Relaxed structures from a DFT study of 2,2,6,6-tetramethyl-3,5-heptanedione (enol) adsorbed on Mo(110), with half a layer of O in threefold hollows (2×1)

They can include metastable forms and reference structures, such as a clean host or a free molecule. Learned potentials proposed many of the starting structures, and made any amorphous part.

A slab (C11H20Mo104O15), relaxed in r2SCAN+rVV10 with the first 52 atoms held:
150
Lattice="13.7045 0 0 -5.4097 13.2607 0 0 0 32" pbc="T T F"
Mo 2.164 0.51 5
Mo 9.016 0.51 5
Mo -0.361 1.53 5
Mo 6.492 1.53 5
Mo 3.967 2.55 5
Mo 10.819 2.55 5
Mo 1.443 3.57 5
Mo 8.295 3.57 5
Mo -1.082 4.59 5
Mo 5.77 4.59 5
Mo 3.246 5.61 5
Mo 10.098 5.61 5
Mo 0.721 6.63 5
Mo 7.574 6.63 5
Mo -1.803 7.65 5
Mo 5.049 7.65 5
Mo 2.525 8.671 5
Mo 9.377 8.671 5
Mo 0 9.691 5
Mo 6.852 9.691 5
Mo -2.525 10.711 5
Mo 4.328 10.711 5
Mo 1.803 11.731 5
Mo 8.655 11.731 5
Mo -0.721 12.751 5
Mo 6.131 12.751 5
Mo 0 0 7.223
Mo 6.852 0 7.223
Mo 4.328 1.02 7.223
Mo 11.18 1.02 7.223
Mo 1.803 2.04 7.223
Mo 8.655 2.04 7.223
Mo -0.721 3.06 7.223
Mo 6.131 3.06 7.223
Mo 3.606 4.08 7.223
Mo 10.459 4.08 7.223
Mo 1.082 5.1 7.223
Mo 7.934 5.1 7.223
Mo -1.443 6.12 7.223
Mo 5.41 6.12 7.223
Mo 2.885 7.14 7.223
Mo 9.737 7.14 7.223
Mo 0.361 8.161 7.223
Mo 7.213 8.161 7.223
Mo -2.164 9.181 7.223
Mo 4.688 9.181 7.223
Mo 2.164 10.201 7.223
Mo 9.016 10.201 7.223
Mo -0.361 11.221 7.223
Mo 6.492 11.221 7.223
Mo -2.885 12.241 7.223
Mo 3.967 12.241 7.223
Mo 2.186 0.519 9.432
Mo -0.338 1.535 9.429
Mo 8.318 3.562 9.447
Mo 5.79 4.593 9.425
Mo 3.265 5.615 9.428
Mo 0.741 6.635 9.43
Mo -1.778 7.656 9.432
Mo 9.404 8.674 9.432
Mo 6.881 9.693 9.427
Mo 4.357 10.704 9.418
Mo 1.827 11.735 9.425
Mo -0.696 12.759 9.431
Mo 9.029 0.505 9.495
Mo 6.522 1.53 9.498
Mo 10.821 2.544 9.452
Mo 3.982 2.552 9.487
Mo 1.456 3.571 9.483
Mo -1.074 4.589 9.482
Mo 10.109 5.608 9.482
Mo 7.585 6.63 9.479
Mo 5.061 7.647 9.481
Mo 2.535 8.671 9.482
Mo 0.012 9.694 9.481
Mo -2.511 10.715 9.483
Mo 8.669 11.734 9.485
Mo 6.145 12.751 9.478
Mo 0.131 0.033 11.635
Mo 11.315 1.054 11.63
Mo 6.252 3.111 11.626
Mo 3.731 4.115 11.632
Mo 1.215 5.133 11.633
Mo -1.305 6.157 11.633
Mo 9.881 7.182 11.631
Mo 7.346 8.201 11.63
Mo 4.825 9.206 11.623
Mo 2.297 10.219 11.622
Mo -0.219 11.254 11.629
Mo -2.746 12.274 11.636
Mo 6.83 0.003 11.692
Mo 4.295 1.026 11.695
Mo 1.771 2.05 11.694
Mo -0.755 3.071 11.681
Mo 10.425 4.111 11.681
Mo 7.901 5.143 11.662
Mo 5.365 6.136 11.685
Mo 2.846 7.147 11.695
Mo 0.323 8.17 11.697
Mo -2.196 9.196 11.697
Mo 8.984 10.211 11.698
Mo 6.464 11.219 11.682
Mo 3.93 12.232 11.668
Mo 8.749 2.148 11.798
O 8.481 0.346 12.844
O 5.945 1.463 12.807
O 3.43 2.505 12.818
O 0.897 3.521 12.817
O -1.634 4.53 12.814
O 9.536 5.566 12.817
O 7.018 6.591 12.808
O 4.503 7.602 12.811
O 1.984 8.617 12.814
O -0.539 9.643 12.815
O -3.062 10.665 12.818
O 8.118 11.687 12.812
O 5.581 12.658 12.785
O 8.635 2.711 13.958
H 6.422 4.293 13.994
H 10.025 1.465 14.23
H -0.07 1.751 14.41
O 10.952 1.47 14.555
H 6.141 2.791 14.888
H 8.114 6.04 14.913
C 8.853 3.375 15.016
C 6.385 3.848 14.998
H -0.427 4.228 15.024
C 11.134 2.51 15.36
H 13.037 0.482 15.486
C -0.277 1.5 15.452
H 5.574 4.349 15.529
C 10.144 3.425 15.604
C 7.699 4.061 15.738
C 7.987 5.564 15.884
H 0.671 1.53 15.992
C -0.616 3.91 16.049
C 12.463 2.509 16.08
H 10.32 4.155 16.378
H 7.139 6.035 16.386
H -1.252 4.654 16.53
H 8.878 5.753 16.485
H 0.335 3.884 16.585
H 7.407 2.344 17.059
C 7.58 3.419 17.134
C 12.185 2.092 17.539
H 11.71 1.11 17.583
H 8.475 3.585 17.735
H 6.73 3.865 17.656
H 11.54 2.813 18.044
H -0.572 2.039 18.08

A slab (C11H20Mo104O15), relaxed in r2SCAN+rVV10 with the first 52 atoms held:
150
Lattice="13.7045 0 0 -5.4097 13.2607 0 0 0 32" pbc="T T F"
Mo 2.164 0.51 5
Mo 9.016 0.51 5
Mo -0.361 1.53 5
Mo 6.492 1.53 5
Mo 3.967 2.55 5
Mo 10.819 2.55 5
Mo 1.443 3.57 5
Mo 8.295 3.57 5
Mo -1.082 4.59 5
Mo 5.77 4.59 5
Mo 3.246 5.61 5
Mo 10.098 5.61 5
Mo 0.721 6.63 5
Mo 7.574 6.63 5
Mo -1.803 7.65 5
Mo 5.049 7.65 5
Mo 2.525 8.671 5
Mo 9.377 8.671 5
Mo 0 9.691 5
Mo 6.852 9.691 5
Mo -2.525 10.711 5
Mo 4.328 10.711 5
Mo 1.803 11.731 5
Mo 8.655 11.731 5
Mo -0.721 12.751 5
Mo 6.131 12.751 5
Mo 0 0 7.223
Mo 6.852 0 7.223
Mo 4.328 1.02 7.223
Mo 11.18 1.02 7.223
Mo 1.803 2.04 7.223
Mo 8.655 2.04 7.223
Mo -0.721 3.06 7.223
Mo 6.131 3.06 7.223
Mo 3.606 4.08 7.223
Mo 10.459 4.08 7.223
Mo 1.082 5.1 7.223
Mo 7.934 5.1 7.223
Mo -1.443 6.12 7.223
Mo 5.41 6.12 7.223
Mo 2.885 7.14 7.223
Mo 9.737 7.14 7.223
Mo 0.361 8.161 7.223
Mo 7.213 8.161 7.223
Mo -2.164 9.181 7.223
Mo 4.688 9.181 7.223
Mo 2.164 10.201 7.223
Mo 9.016 10.201 7.223
Mo -0.361 11.221 7.223
Mo 6.492 11.221 7.223
Mo -2.885 12.241 7.223
Mo 3.967 12.241 7.223
Mo 2.192 0.512 9.427
Mo -0.331 1.523 9.418
Mo 10.842 2.554 9.425
Mo 8.321 3.579 9.431
Mo 5.793 4.598 9.432
Mo 3.269 5.615 9.428
Mo -1.78 7.642 9.447
Mo 9.396 8.674 9.426
Mo 6.872 9.695 9.428
Mo 4.348 10.715 9.431
Mo 1.829 11.736 9.432
Mo -0.694 12.754 9.432
Mo 9.029 0.513 9.481
Mo 6.505 1.534 9.484
Mo 3.981 2.553 9.485
Mo 1.456 3.57 9.478
Mo -1.069 4.585 9.496
Mo 10.129 5.61 9.498
Mo 0.722 6.624 9.453
Mo 7.588 6.633 9.487
Mo 5.063 7.651 9.482
Mo 2.532 8.669 9.482
Mo 0.012 9.688 9.482
Mo -2.513 10.71 9.479
Mo 8.668 11.727 9.481
Mo 6.141 12.751 9.482
Mo 0.137 0.024 11.623
Mo 11.312 1.039 11.622
Mo 8.797 2.073 11.63
Mo 6.271 3.093 11.636
Mo 3.738 4.113 11.635
Mo 1.219 5.133 11.629
Mo 9.86 7.19 11.625
Mo 7.338 8.195 11.633
Mo 4.822 9.213 11.633
Mo 2.302 10.237 11.634
Mo -0.217 11.262 11.631
Mo -2.752 12.28 11.63
Mo 6.82 0.015 11.697
Mo 4.296 1.03 11.698
Mo 1.776 2.037 11.681
Mo -0.759 3.052 11.668
Mo 10.437 4.084 11.693
Mo 7.902 5.106 11.696
Mo 5.378 6.13 11.693
Mo 2.852 7.151 11.68
Mo 0.328 8.19 11.681
Mo -2.197 9.222 11.664
Mo 8.973 10.215 11.686
Mo 6.453 11.227 11.695
Mo 3.93 12.25 11.697
Mo -1.349 6.227 11.801
O 8.477 0.462 12.815
O 5.955 1.485 12.817
O 3.431 2.505 12.812
O 0.892 3.474 12.783
O -1.618 4.426 12.846
O 9.553 5.547 12.809
O 7.037 6.585 12.818
O 4.503 7.601 12.816
O 1.973 8.61 12.814
O -0.56 9.646 12.816
O -3.079 10.671 12.809
O 8.11 11.681 12.812
O 5.59 12.697 12.814
O -1.423 6.791 13.968
H 10.071 8.374 14.021
H -0.049 5.551 14.221
H 3.563 5.787 14.382
O 0.879 5.535 14.543
H 9.8 6.878 14.926
H -1.935 10.121 14.896
C -1.192 7.454 15.025
C 10.046 7.935 15.027
H 3.235 8.265 15.024
C 3.362 5.529 15.425
C 1.079 6.567 15.354
H 2.963 4.515 15.452
C 0.101 7.492 15.607
H 9.242 8.439 15.567
C -2.337 8.152 15.752
C -2.04 9.656 15.875
H 4.314 5.546 15.957
C 3.051 7.938 16.047
C 2.412 6.543 16.068
H 0.289 8.217 16.383
H -2.876 10.134 16.392
H 2.426 8.682 16.543
H -1.135 9.848 16.452
H 4.006 7.897 16.575
H -2.617 6.454 17.1
C -2.442 7.53 17.158
C 2.138 6.114 17.524
H 1.653 5.137 17.56
H -1.542 7.703 17.748
H 10.419 7.986 17.681
H 1.503 6.837 18.038
H 3.087 6.046 18.059

A slab (C11H20Mo104O15), relaxed in r2SCAN+rVV10 with the first 52 atoms held:
150
Lattice="13.7045 0 0 -5.4097 13.2607 0 0 0 32" pbc="T T F"
Mo 2.164 0.51 5
Mo 9.016 0.51 5
Mo -0.361 1.53 5
Mo 6.492 1.53 5
Mo 3.967 2.55 5
Mo 10.819 2.55 5
Mo 1.443 3.57 5
Mo 8.295 3.57 5
Mo -1.082 4.59 5
Mo 5.77 4.59 5
Mo 3.246 5.61 5
Mo 10.098 5.61 5
Mo 0.721 6.63 5
Mo 7.574 6.63 5
Mo -1.803 7.65 5
Mo 5.049 7.65 5
Mo 2.525 8.671 5
Mo 9.377 8.671 5
Mo 0 9.691 5
Mo 6.852 9.691 5
Mo -2.525 10.711 5
Mo 4.328 10.711 5
Mo 1.803 11.731 5
Mo 8.655 11.731 5
Mo -0.721 12.751 5
Mo 6.131 12.751 5
Mo 0 0 7.223
Mo 6.852 0 7.223
Mo 4.328 1.02 7.223
Mo 11.18 1.02 7.223
Mo 1.803 2.04 7.223
Mo 8.655 2.04 7.223
Mo -0.721 3.06 7.223
Mo 6.131 3.06 7.223
Mo 3.606 4.08 7.223
Mo 10.459 4.08 7.223
Mo 1.082 5.1 7.223
Mo 7.934 5.1 7.223
Mo -1.443 6.12 7.223
Mo 5.41 6.12 7.223
Mo 2.885 7.14 7.223
Mo 9.737 7.14 7.223
Mo 0.361 8.161 7.223
Mo 7.213 8.161 7.223
Mo -2.164 9.181 7.223
Mo 4.688 9.181 7.223
Mo 2.164 10.201 7.223
Mo 9.016 10.201 7.223
Mo -0.361 11.221 7.223
Mo 6.492 11.221 7.223
Mo -2.885 12.241 7.223
Mo 3.967 12.241 7.223
Mo 2.192 0.506 9.422
Mo -0.338 1.534 9.426
Mo 10.844 2.558 9.428
Mo 8.318 3.577 9.43
Mo 5.797 4.597 9.424
Mo 3.251 5.61 9.447
Mo 0.746 6.625 9.447
Mo -1.781 7.651 9.428
Mo 9.398 8.675 9.43
Mo 6.875 9.694 9.431
Mo 4.353 10.715 9.431
Mo 1.83 11.735 9.432
Mo -0.696 12.754 9.43
Mo 9.029 0.513 9.483
Mo 6.506 1.531 9.484
Mo 3.982 2.55 9.475
Mo 1.455 3.566 9.495
Mo -1.051 4.592 9.501
Mo 10.114 5.612 9.485
Mo 7.588 6.631 9.484
Mo 5.056 7.648 9.485
Mo 2.536 8.668 9.485
Mo 0.011 9.69 9.478
Mo -2.513 10.707 9.484
Mo 8.666 11.731 9.483
Mo 6.144 12.752 9.481
Mo 0.134 0.021 11.624
Mo 11.318 1.052 11.63
Mo 8.797 2.071 11.635
Mo 6.266 3.087 11.63
Mo 3.751 4.1 11.6
Mo -1.311 6.164 11.64
Mo 9.869 7.17 11.627
Mo 7.345 8.192 11.637
Mo 4.829 9.219 11.632
Mo 2.304 10.247 11.631
Mo -0.227 11.259 11.632
Mo -2.751 12.268 11.63
Mo 6.819 0.01 11.698
Mo 4.297 1.019 11.688
Mo 1.762 2.04 11.677
Mo -0.752 3.062 11.692
Mo 10.429 4.086 11.69
Mo 7.901 5.106 11.695
Mo 5.381 6.13 11.684
Mo 2.86 7.16 11.696
Mo 0.333 8.206 11.658
Mo -2.206 9.191 11.692
Mo 8.978 10.205 11.697
Mo 6.456 11.23 11.698
Mo 3.935 12.256 11.697
Mo 1.201 5.168 11.771
O 8.478 0.463 12.818
O 5.951 1.485 12.815
O 3.415 2.476 12.794
O -1.631 4.522 12.822
O 9.556 5.554 12.817
O 7.032 6.577 12.816
O 4.511 7.6 12.811
O 1.968 8.635 12.809
O -0.55 9.645 12.805
O -3.067 10.66 12.814
O 8.117 11.677 12.815
O 5.594 12.703 12.816
O 0.881 3.424 12.851
O 1.658 5.797 13.945
H 0.264 6.718 14.03
H 4.055 4.529 14.06
O -0.647 6.863 14.409
H 10.493 7.042 14.608
H 4.159 6.085 14.895
H 2.527 2.676 14.96
H 10.673 4.544 14.968
C 4.04 5.011 15.043
C 1.54 5.23 15.091
C -0.761 6.009 15.413
H 4.906 4.63 15.588
C 10.759 7.204 15.653
H -2.455 8.175 15.737
C 2.763 4.674 15.803
C 0.294 5.191 15.752
C 2.605 3.149 15.938
C 10.919 4.724 16.014
C -2.06 6.072 16.177
H 9.834 7.229 16.231
H 3.486 2.748 16.444
H 11.528 3.895 16.378
H 1.725 2.887 16.528
H 0.205 4.596 16.648
H 9.991 4.752 16.59
H 2.913 6.399 17.137
C 2.855 5.31 17.203
H 3.76 4.948 17.694
C -1.755 6.318 17.665
H 2.003 5.048 17.831
H -1.19 7.241 17.805
H -1.19 5.496 18.108
H 11.007 6.407 18.207

A slab (C11H20Mo104O15), relaxed in r2SCAN+rVV10 with the first 52 atoms held:
150
Lattice="13.7045 0 0 -5.4097 13.2607 0 0 0 32" pbc="T T F"
Mo 2.164 0.51 5
Mo 9.016 0.51 5
Mo -0.361 1.53 5
Mo 6.492 1.53 5
Mo 3.967 2.55 5
Mo 10.819 2.55 5
Mo 1.443 3.57 5
Mo 8.295 3.57 5
Mo -1.082 4.59 5
Mo 5.77 4.59 5
Mo 3.246 5.61 5
Mo 10.098 5.61 5
Mo 0.721 6.63 5
Mo 7.574 6.63 5
Mo -1.803 7.65 5
Mo 5.049 7.65 5
Mo 2.525 8.671 5
Mo 9.377 8.671 5
Mo 0 9.691 5
Mo 6.852 9.691 5
Mo -2.525 10.711 5
Mo 4.328 10.711 5
Mo 1.803 11.731 5
Mo 8.655 11.731 5
Mo -0.721 12.751 5
Mo 6.131 12.751 5
Mo 0 0 7.223
Mo 6.852 0 7.223
Mo 4.328 1.02 7.223
Mo 11.18 1.02 7.223
Mo 1.803 2.04 7.223
Mo 8.655 2.04 7.223
Mo -0.721 3.06 7.223
Mo 6.131 3.06 7.223
Mo 3.606 4.08 7.223
Mo 10.459 4.08 7.223
Mo 1.082 5.1 7.223
Mo 7.934 5.1 7.223
Mo -1.443 6.12 7.223
Mo 5.41 6.12 7.223
Mo 2.885 7.14 7.223
Mo 9.737 7.14 7.223
Mo 0.361 8.161 7.223
Mo 7.213 8.161 7.223
Mo -2.164 9.181 7.223
Mo 4.688 9.181 7.223
Mo 2.164 10.201 7.223
Mo 9.016 10.201 7.223
Mo -0.361 11.221 7.223
Mo 6.492 11.221 7.223
Mo -2.885 12.241 7.223
Mo 3.967 12.241 7.223
Mo 2.19 0.512 9.428
Mo -0.332 1.527 9.423
Mo 10.843 2.554 9.425
Mo 8.318 3.577 9.428
Mo 5.794 4.598 9.428
Mo 3.27 5.616 9.428
Mo 0.726 6.627 9.448
Mo -1.779 7.644 9.443
Mo 9.399 8.673 9.429
Mo 6.874 9.695 9.431
Mo 4.351 10.714 9.432
Mo 1.829 11.736 9.431
Mo -0.697 12.754 9.432
Mo 9.029 0.512 9.481
Mo 6.504 1.533 9.483
Mo 3.981 2.551 9.482
Mo 1.456 3.569 9.479
Mo -1.066 4.587 9.502
Mo 10.13 5.61 9.491
Mo 7.588 6.632 9.486
Mo 5.063 7.651 9.485
Mo 2.533 8.668 9.482
Mo 0.009 9.689 9.481
Mo -2.515 10.71 9.484
Mo 8.668 11.727 9.484
Mo 6.142 12.751 9.483
Mo 0.137 0.027 11.629
Mo 11.313 1.042 11.625
Mo 8.795 2.07 11.628
Mo 6.27 3.091 11.636
Mo 3.746 4.104 11.619
Mo 1.223 5.125 11.621
Mo 9.877 7.175 11.613
Mo 7.34 8.192 11.636
Mo 4.825 9.213 11.636
Mo 2.305 10.245 11.632
Mo -0.222 11.268 11.63
Mo -2.756 12.276 11.636
Mo 6.819 0.015 11.698
Mo 4.292 1.027 11.697
Mo 1.769 2.043 11.687
Mo -0.763 3.06 11.683
Mo 10.432 4.081 11.681
Mo 7.898 5.105 11.692
Mo 5.376 6.128 11.695
Mo 2.857 7.152 11.684
Mo 0.332 8.209 11.66
Mo -2.199 9.21 11.682
Mo 8.974 10.208 11.697
Mo 6.456 11.226 11.697
Mo 3.931 12.252 11.698
Mo -1.335 6.201 11.791
O 8.477 0.462 12.817
O 5.952 1.484 12.818
O 3.42 2.496 12.814
O 0.887 3.495 12.808
O 9.545 5.538 12.807
O 7.038 6.583 12.818
O 4.506 7.596 12.816
O 1.975 8.62 12.802
O -0.551 9.655 12.806
O -3.073 10.666 12.816
O 8.114 11.68 12.815
O 5.593 12.698 12.815
O -1.651 4.441 12.852
H 0.623 6.541 13.957
O -1.005 6.804 13.989
H 10.103 7.46 14.191
O 1.429 6.047 14.282
H 3.488 4.5 14.414
H 1.731 2.773 15.006
H -2.61 8.694 14.984
H 10.057 5.075 15.056
C -1.219 6.331 15.158
C 10.466 7.818 15.156
C 3.477 4.857 15.446
C 1.037 5.395 15.369
H 3.754 5.913 15.444
H 9.592 8.123 15.733
C -0.261 5.516 15.807
C -2.489 6.717 15.901
C 1.759 3.124 16.036
H 4.235 4.295 15.994
C 10.331 5.464 16.037
C 2.111 4.622 16.092
H 0.792 2.925 16.5
H 2.525 2.563 16.576
H 10.834 4.678 16.602
H 9.416 5.735 16.567
H -0.525 5.057 16.746
H -1.443 8.1 17.23
C -2.117 7.244 17.299
C 2.161 5.086 17.558
H 2.359 6.158 17.626
H -3.028 7.568 17.805
H -1.644 6.482 17.918
H 2.967 4.555 18.067
H 1.231 4.871 18.086

A slab (C11H20Mo104O15), relaxed in r2SCAN+rVV10 with the first 52 atoms held:
150
Lattice="13.7045 0 0 -5.4097 13.2607 0 0 0 32" pbc="T T F"
Mo 2.164 0.51 5
Mo 9.016 0.51 5
Mo -0.361 1.53 5
Mo 6.492 1.53 5
Mo 3.967 2.55 5
Mo 10.819 2.55 5
Mo 1.443 3.57 5
Mo 8.295 3.57 5
Mo -1.082 4.59 5
Mo 5.77 4.59 5
Mo 3.246 5.61 5
Mo 10.098 5.61 5
Mo 0.721 6.63 5
Mo 7.574 6.63 5
Mo -1.803 7.65 5
Mo 5.049 7.65 5
Mo 2.525 8.671 5
Mo 9.377 8.671 5
Mo 0 9.691 5
Mo 6.852 9.691 5
Mo -2.525 10.711 5
Mo 4.328 10.711 5
Mo 1.803 11.731 5
Mo 8.655 11.731 5
Mo -0.721 12.751 5
Mo 6.131 12.751 5
Mo 0 0 7.223
Mo 6.852 0 7.223
Mo 4.328 1.02 7.223
Mo 11.18 1.02 7.223
Mo 1.803 2.04 7.223
Mo 8.655 2.04 7.223
Mo -0.721 3.06 7.223
Mo 6.131 3.06 7.223
Mo 3.606 4.08 7.223
Mo 10.459 4.08 7.223
Mo 1.082 5.1 7.223
Mo 7.934 5.1 7.223
Mo -1.443 6.12 7.223
Mo 5.41 6.12 7.223
Mo 2.885 7.14 7.223
Mo 9.737 7.14 7.223
Mo 0.361 8.161 7.223
Mo 7.213 8.161 7.223
Mo -2.164 9.181 7.223
Mo 4.688 9.181 7.223
Mo 2.164 10.201 7.223
Mo 9.016 10.201 7.223
Mo -0.361 11.221 7.223
Mo 6.492 11.221 7.223
Mo -2.885 12.241 7.223
Mo 3.967 12.241 7.223
Mo 2.188 0.514 9.431
Mo -0.337 1.534 9.432
Mo 10.843 2.555 9.432
Mo 8.319 3.575 9.431
Mo 5.795 4.594 9.429
Mo 3.269 5.614 9.429
Mo 0.743 6.635 9.43
Mo -1.781 7.656 9.431
Mo 9.4 8.675 9.432
Mo 6.876 9.695 9.432
Mo 4.351 10.715 9.434
Mo 1.826 11.735 9.433
Mo -0.698 12.755 9.432
Mo 9.028 0.509 9.485
Mo 6.503 1.53 9.484
Mo 3.979 2.551 9.485
Mo 1.454 3.571 9.485
Mo -1.07 4.59 9.485
Mo 10.111 5.611 9.486
Mo 7.587 6.63 9.484
Mo 5.062 7.652 9.483
Mo 2.537 8.67 9.485
Mo 0.012 9.691 9.486
Mo -2.512 10.711 9.485
Mo 8.667 11.731 9.485
Mo 6.142 12.75 9.485
Mo 0.135 0.027 11.633
Mo 11.315 1.051 11.633
Mo 8.789 2.073 11.631
Mo 6.266 3.087 11.633
Mo 3.741 4.107 11.631
Mo 1.216 5.132 11.633
Mo -1.311 6.15 11.633
Mo 9.871 7.169 11.635
Mo 7.346 8.186 11.633
Mo 4.826 9.209 11.636
Mo 2.296 10.23 11.635
Mo -0.228 11.249 11.636
Mo -2.752 12.268 11.634
Mo 6.815 0.007 11.697
Mo 4.292 1.024 11.699
Mo 1.768 2.041 11.695
Mo -0.757 3.064 11.697
Mo 10.425 4.086 11.699
Mo 7.9 5.104 11.698
Mo 5.377 6.12 11.689
Mo 2.848 7.145 11.685
Mo 0.323 8.166 11.694
Mo -2.2 9.185 11.699
Mo 8.98 10.205 11.7
Mo 6.457 11.226 11.696
Mo 3.932 12.245 11.699
O 8.477 0.466 12.805
O 5.953 1.478 12.812
O 3.428 2.496 12.812
O 0.906 3.508 12.809
O -1.618 4.538 12.813
O 9.561 5.558 12.813
O 7.033 6.576 12.811
O 4.505 7.575 12.805
O 1.986 8.612 12.809
O -0.537 9.637 12.811
O -3.063 10.658 12.812
O 8.115 11.676 12.814
O 5.594 12.699 12.811
H 3.137 5.961 14.367
H 0.628 6.399 14.386
H 4.848 9.471 14.376
H 2.987 11.159 14.379
H 2.833 4.34 15.007
H 0.362 4.765 15.018
H 5.972 10.678 15.024
H 4.121 12.379 14.987
C 3.018 5.38 15.287
C 0.549 5.801 15.304
C 5.246 9.909 15.298
C 3.414 11.605 15.29
H 3.821 7.803 15.468
H 3.962 5.426 15.834
H 5.773 9.118 15.837
H 2.596 12.061 15.848
H -0.303 6.174 15.873
C 1.849 5.898 16.12
C 3.052 8.174 16.124
C 4.125 10.532 16.125
C 2.023 7.345 16.525
C 3.053 9.531 16.558
H 1.555 4.002 17.112
H 5.436 11.946 17.104
O 1.072 7.795 17.307
O 2.143 9.971 17.308
C 1.712 5.045 17.391
C 4.714 11.178 17.386
H 1.326 8.796 17.467
H 2.617 5.105 17.998
H 0.869 5.379 17.994
H 5.227 10.436 18.002
H 3.926 11.635 17.983

A slab (C11H20Mo104O15), relaxed in r2SCAN+rVV10 with the first 52 atoms held:
150
Lattice="13.7045 0 0 -5.4097 13.2607 0 0 0 32" pbc="T T F"
Mo 2.164 0.51 5
Mo 9.016 0.51 5
Mo -0.361 1.53 5
Mo 6.492 1.53 5
Mo 3.967 2.55 5
Mo 10.819 2.55 5
Mo 1.443 3.57 5
Mo 8.295 3.57 5
Mo -1.082 4.59 5
Mo 5.77 4.59 5
Mo 3.246 5.61 5
Mo 10.098 5.61 5
Mo 0.721 6.63 5
Mo 7.574 6.63 5
Mo -1.803 7.65 5
Mo 5.049 7.65 5
Mo 2.525 8.671 5
Mo 9.377 8.671 5
Mo 0 9.691 5
Mo 6.852 9.691 5
Mo -2.525 10.711 5
Mo 4.328 10.711 5
Mo 1.803 11.731 5
Mo 8.655 11.731 5
Mo -0.721 12.751 5
Mo 6.131 12.751 5
Mo 0 0 7.223
Mo 6.852 0 7.223
Mo 4.328 1.02 7.223
Mo 11.18 1.02 7.223
Mo 1.803 2.04 7.223
Mo 8.655 2.04 7.223
Mo -0.721 3.06 7.223
Mo 6.131 3.06 7.223
Mo 3.606 4.08 7.223
Mo 10.459 4.08 7.223
Mo 1.082 5.1 7.223
Mo 7.934 5.1 7.223
Mo -1.443 6.12 7.223
Mo 5.41 6.12 7.223
Mo 2.885 7.14 7.223
Mo 9.737 7.14 7.223
Mo 0.361 8.161 7.223
Mo 7.213 8.161 7.223
Mo -2.164 9.181 7.223
Mo 4.688 9.181 7.223
Mo 2.164 10.201 7.223
Mo 9.016 10.201 7.223
Mo -0.361 11.221 7.223
Mo 6.492 11.221 7.223
Mo -2.885 12.241 7.223
Mo 3.967 12.241 7.223
Mo 2.184 0.513 9.427
Mo -0.338 1.532 9.428
Mo 10.847 2.554 9.429
Mo 8.325 3.57 9.422
Mo 5.801 4.586 9.424
Mo 3.273 5.601 9.42
Mo 0.746 6.639 9.417
Mo -1.773 7.667 9.432
Mo 9.398 8.675 9.428
Mo 4.35 10.69 9.437
Mo 1.813 11.737 9.425
Mo -0.702 12.76 9.425
Mo 9.028 0.51 9.474
Mo 6.502 1.528 9.482
Mo 3.98 2.55 9.481
Mo 1.453 3.568 9.482
Mo -1.074 4.594 9.472
Mo 10.108 5.612 9.48
Mo 7.584 6.623 9.478
Mo 5.069 7.644 9.519
Mo 2.547 8.665 9.513
Mo 0.018 9.696 9.485
Mo 6.847 9.677 9.461
Mo -2.508 10.711 9.479
Mo 8.663 11.725 9.474
Mo 6.138 12.748 9.479
Mo 0.142 0.03 11.626
Mo 11.32 1.056 11.627
Mo 8.794 2.09 11.622
Mo 6.265 3.096 11.627
Mo 3.752 4.073 11.623
Mo 1.208 5.082 11.607
Mo -1.269 6.158 11.615
Mo 9.849 7.198 11.617
Mo 2.292 10.308 11.568
Mo -0.239 11.252 11.64
Mo -2.739 12.274 11.625
Mo 3.936 12.299 11.648
Mo 6.797 0.044 11.682
Mo 4.288 1.024 11.696
Mo 1.762 2.034 11.695
Mo -0.769 3.067 11.692
Mo 10.416 4.107 11.693
Mo 7.898 5.12 11.678
Mo 5.372 6.122 11.686
Mo 2.856 7.088 11.661
Mo 0.342 8.091 11.745
Mo 7.348 8.249 11.687
Mo -2.167 9.181 11.691
Mo 9.011 10.227 11.661
Mo 6.466 11.26 11.668
Mo 4.713 9.254 11.842
O 8.447 0.481 12.804
O 5.94 1.495 12.821
O 3.419 2.489 12.817
O 0.892 3.494 12.816
O -1.627 4.555 12.8
O 9.565 5.598 12.799
O 7.019 6.525 12.815
O -0.481 9.632 12.826
O -3.042 10.648 12.805
O 8.109 11.676 12.804
O 5.54 12.708 12.819
O 4.421 7.434 12.872
O 1.656 7.688 13.315
O 6.245 9.253 13.403
O 3.42 9.966 13.502
H 2.077 8.363 13.864
H 8.639 8.307 14.02
H 1.406 11.623 14.056
H 8.877 9.976 14.591
C 6.123 9.387 14.694
H 0.906 10.07 14.742
C 3.74 10.23 14.734
C 8.612 8.963 14.896
C 1.353 11.037 14.981
H 6.872 6.825 15.091
H 3.383 12.914 15.061
C 4.98 9.916 15.28
H 9.386 8.598 15.574
C 7.259 8.915 15.595
C 2.718 10.914 15.642
H 0.67 11.559 15.653
C 6.923 7.457 15.977
C 3.254 12.321 15.969
H 5.059 10.107 16.336
H 5.97 7.402 16.506
H 4.211 12.274 16.49
H 7.709 7.077 16.634
H 7.452 10.825 16.643
H 2.534 12.832 16.612
H 2.246 9.073 16.726
C 7.365 9.761 16.873
C 2.544 10.102 16.939
H 8.261 9.457 17.415
H 6.52 9.611 17.547
H 3.448 10.081 17.547
H 1.757 10.566 17.536

The free adsorbate (C11H20O2), relaxed in r2SCAN+rVV10:
33
C11H20O2
C -2.038 2.278 -0.158
C -2.434 0.794 -0.146
C -3.673 0.587 -1.011
C -2.73 0.35 1.294
C -1.271 -0.03 -0.695
O -1.438 -0.716 -1.734
C -0.012 -0.015 -0.027
C 1.034 -0.764 -0.522
O 0.879 -1.485 -1.605
C 2.407 -0.807 0.123
C 3.009 0.607 0.091
C 3.328 -1.768 -0.628
C 2.264 -1.271 1.58
H -1.172 2.473 0.475
H -2.871 2.881 0.212
H -1.802 2.611 -1.17
H -3.973 -0.461 -1.026
H -3.489 0.889 -2.042
H -4.499 1.181 -0.615
H -1.881 0.519 1.956
H -2.984 -0.711 1.33
H -3.58 0.916 1.683
H 0.129 0.577 0.863
H -0.111 -1.313 -1.882
H 2.396 1.316 0.646
H 4.004 0.589 0.541
H 3.104 0.967 -0.935
H 4.305 -1.78 -0.143
H 2.929 -2.783 -0.627
H 3.46 -1.464 -1.666
H 3.251 -1.316 2.046
H 1.816 -2.264 1.63
H 1.645 -0.588 2.162
